Relaxed crystal structures

Ca3Ag2Al7 (R-3m), relaxed in r2SCAN:
{"group": "R-3m", "cell": {"a": 5.602, "c": 26.724}, "sites": [["Ca", "3a", 0, 0, 0], ["Ca", "6c", 0, 0, 0.1435], ["Ag", "6c", 0, 0, 0.3355], ["Al", "3b", 0, 0, 0.5], ["Al", "18h", 0.1693, 0.8307, 0.4151]]}

Ni3Al7 (Im-3m), relaxed in r2SCAN:
{"group": "Im-3m", "cell": {"a": 8.31}, "sites": [["Ni", "12e", 0.3488, 0, 0], ["Al", "12d", 0.25, 0, 0.5], ["Al", "16f", 0.1598, 0.1598, 0.1598]]}

Ni3Al7 (Im-3m), relaxed in PBEsol:
{"group": "Im-3m", "cell": {"a": 8.314}, "sites": [["Ni", "12e", 0.349, 0, 0], ["Al", "12d", 0.25, 0, 0.5], ["Al", "16f", 0.1598, 0.1598, 0.1598]]}

Hf4Al3 (P6/mmm), relaxed in r2SCAN:
{"group": "P6/mmm", "cell": {"a": 5.338, "c": 5.404}, "sites": [["Hf", "2c", "1/3", "2/3", 0], ["Hf", "2e", 0, 0, 0.2401], ["Al", "3g", 0.5, 0, 0.5]]}

Co5Al3 (Cmmm), relaxed in r2SCAN:
{"group": "Cmmm", "cell": {"a": 5.672, "b": 8.022, "c": 4.015}, "sites": [["Co", "2a", 0, 0, 0], ["Co", "4e", 0.25, 0.25, 0], ["Co", "4h", 0.2416, 0, 0.5], ["Al", "2b", 0.5, 0, 0], ["Al", "4j", 0, 0.2516, 0.5]]}

Co5Al3 (P4/mmm), relaxed in r2SCAN:
{"group": "P4/mmm", "cell": {"a": 2.817, "c": 11.441}, "sites": [["Co", "1a", 0, 0, 0], ["Co", "2h", 0.5, 0.5, 0.1184], ["Co", "2h", 0.5, 0.5, 0.3752], ["Al", "2g", 0, 0, 0.2507], ["Al", "1b", 0, 0, 0.5]]}

BaZn3Al2 (Cmcm), relaxed in r2SCAN:
{"group": "Cmcm", "cell": {"a": 10.789, "b": 8.34, "c": 5.466}, "sites": [["Ba", "4c", 0, 0.163, 0.25], ["Zn", "4c", 0, 0.584, 0.25], ["Zn", "8g", 0.1863, 0.7778, 0.25], ["Al", "8e", 0.2956, 0, 0]]}

BaZn3Al2 (P6/mmm), relaxed in r2SCAN:
{"group": "P6/mmm", "cell": {"a": 5.855, "c": 4.117}, "sites": [["Ba", "1a", 0, 0, 0], ["Al", "2c", "1/3", "2/3", 0], ["Zn", "3g", 0.5, 0, 0.5]]}
